Relaxed surfaces of WB2 (Pmmn)

Miller indices refer to the conventional cell with roughly a = 4.7 Å, b = 2.9 Å, c = 4.2 Å. A slab's termination, or an adsorbate's site, needn't be the most stable one. Unless it was free, the lattice is the bulk crystal's, which may come from another functional.

A (110) slab (20 B and 10 W atoms), relaxed in r2SCAN:
30
Lattice="4.2142 0 0 0 5.4881 0 0 0 25.5754" pbc="T T F"
B 1.536 2.571 7.561
B 2.679 5.315 7.561
W 0.499 0.651 7.922
W 3.716 3.395 7.922
B 2.619 1.41 8.15
B 1.595 4.154 8.15
B 1.62 1.031 9.849
B 2.594 3.775 9.849
W 3.715 1.81 10.315
W 0.499 4.554 10.315
B 1.628 2.56 10.794
B 2.586 5.304 10.794
B 2.596 2.226 12.309
B 1.618 4.97 12.309
W 3.7 0.241 12.788
W 0.514 2.985 12.788
B 1.618 0.999 13.266
B 2.596 3.743 13.266
B 2.586 0.665 14.782
B 1.628 3.409 14.782
W 0.499 1.415 15.26
W 3.715 4.159 15.26
B 2.594 2.195 15.726
B 1.62 4.939 15.726
B 1.595 1.815 17.425
B 2.619 4.559 17.425
W 3.716 2.574 17.653
W 0.499 5.318 17.653
B 2.679 0.655 18.014
B 1.536 3.399 18.014

A (001) slab (32 B and 16 W atoms), relaxed in r2SCAN with the first 20 atoms held:
48
Lattice="4.6488 0 0 0 5.8336 0 0 0 31.5967" pbc="T T F"
B 2.591 2.188 12.56
B 4.383 2.188 12.56
B 2.591 5.104 12.56
B 4.383 5.104 12.56
W 1.162 0.729 13.669
W 1.162 3.646 13.669
W 3.487 2.188 14.689
W 3.487 5.104 14.689
B 0.266 0.729 15.798
B 2.058 0.729 15.798
B 0.266 3.646 15.798
B 2.058 3.646 15.798
B 2.591 2.188 16.774
B 4.383 2.188 16.774
B 2.591 5.104 16.774
B 4.383 5.104 16.774
W 1.162 0.729 17.883
W 1.162 3.646 17.883
W 3.487 2.188 18.904
W 3.487 5.104 18.904
B 2.647 2.187 8.379
B 4.326 2.187 8.379
B 2.647 5.104 8.379
B 4.326 5.104 8.379
B 3.486 0.729 8.577
B 3.486 3.646 8.577
W 1.162 0.729 9.392
W 1.162 3.646 9.392
W 3.487 2.188 10.541
W 3.486 5.104 10.541
B 0.28 0.729 11.57
B 2.044 0.729 11.57
B 0.28 3.646 11.569
B 2.044 3.646 11.57
B 0.272 0.728 20.016
B 2.063 0.733 20.007
B 0.272 3.653 20.008
B 2.054 3.652 20.012
B 2.62 2.185 20.986
B 4.389 2.181 20.971
B 2.579 5.108 20.987
B 4.365 5.092 21.009
W 1.186 0.779 22.088
W 1.138 3.649 22.088
W 3.559 2.173 23.013
W 3.409 4.97 23.082
B 1.051 5.108 23.761
B 0.058 0.577 24.015

A (010) slab (40 B and 20 W atoms), relaxed in r2SCAN:
60
Lattice="4.2142 0 0 0 9.2977 0 0 0 29.324" pbc="T T F"
B 1.552 2.652 7.485
W 3.732 3.487 7.531
B 1.552 4.322 7.485
B 2.602 1.98 8.655
B 2.602 4.993 8.655
W 0.493 1.247 8.879
W 0.493 5.727 8.879
B 2.651 0.346 9.039
B 2.651 6.627 9.039
B 1.581 7.253 10.231
W 3.7 8.135 10.246
B 1.581 9.018 10.231
B 1.631 2.588 10.309
W 3.736 3.487 10.295
B 1.631 4.385 10.309
B 2.594 0.267 11.741
B 2.595 2.058 11.741
B 2.595 4.915 11.741
B 2.594 6.707 11.741
W 0.512 1.164 11.762
W 0.512 5.809 11.762
B 1.626 2.589 13.208
W 3.708 3.487 13.209
B 1.626 4.385 13.208
B 1.621 7.237 13.192
W 3.707 8.135 13.191
B 1.621 9.033 13.192
B 2.599 0.264 14.659
W 0.516 1.162 14.662
B 2.599 2.061 14.665
B 2.599 4.913 14.665
W 0.516 5.811 14.662
B 2.599 6.71 14.659
B 1.621 2.589 16.132
W 3.707 3.487 16.133
B 1.621 4.385 16.132
B 1.626 7.237 16.116
W 3.708 8.135 16.115
B 1.626 9.034 16.116
B 2.595 0.267 17.584
W 0.512 1.16 17.562
B 2.594 2.058 17.583
B 2.594 4.915 17.583
W 0.512 5.813 17.562
B 2.595 6.707 17.584
B 1.631 7.237 19.015
W 3.736 8.135 19.029
B 1.631 9.034 19.015
B 1.581 2.604 19.093
W 3.7 3.487 19.078
B 1.581 4.369 19.093
B 2.651 1.978 20.285
B 2.651 4.995 20.285
W 0.493 1.078 20.445
W 0.493 5.896 20.445
B 2.602 0.344 20.669
B 2.602 6.629 20.669
B 1.552 7.301 21.839
W 3.732 8.135 21.793
B 1.552 8.97 21.839

A (210) slab (24 B and 12 W atoms), relaxed in r2SCAN:
36
Lattice="4.2142 0 0 0 7.4594 0 0 0 26.1394" pbc="T T F"
W 0.482 0.218 8.281
B 1.54 2.081 8.415
B 2.62 0.79 8.57
B 2.652 6.506 8.907
W 3.716 2.719 9.056
B 2.66 4.737 9.197
B 1.617 3.371 9.545
W 0.494 5.344 9.836
B 1.597 7.382 10.148
B 2.59 5.857 10.647
W 3.718 0.455 10.836
B 2.599 2.497 10.998
B 1.641 1.031 11.522
W 0.511 3.044 11.69
B 1.608 5.063 11.909
B 2.597 3.604 12.403
W 3.706 5.649 12.582
B 2.591 0.219 12.842
B 1.623 6.192 13.297
W 0.508 0.762 13.557
B 1.618 2.807 13.737
B 2.606 1.348 14.23
W 3.703 3.367 14.449
B 2.574 5.379 14.617
B 1.616 3.914 15.141
W 0.496 5.956 15.303
B 1.624 0.554 15.493
B 2.617 6.488 15.991
W 3.72 1.067 16.304
B 2.597 3.04 16.594
B 1.555 1.674 16.942
W 0.498 3.692 17.084
B 1.562 7.364 17.232
B 1.594 5.62 17.569
B 2.674 4.33 17.725
W 3.733 6.193 17.859
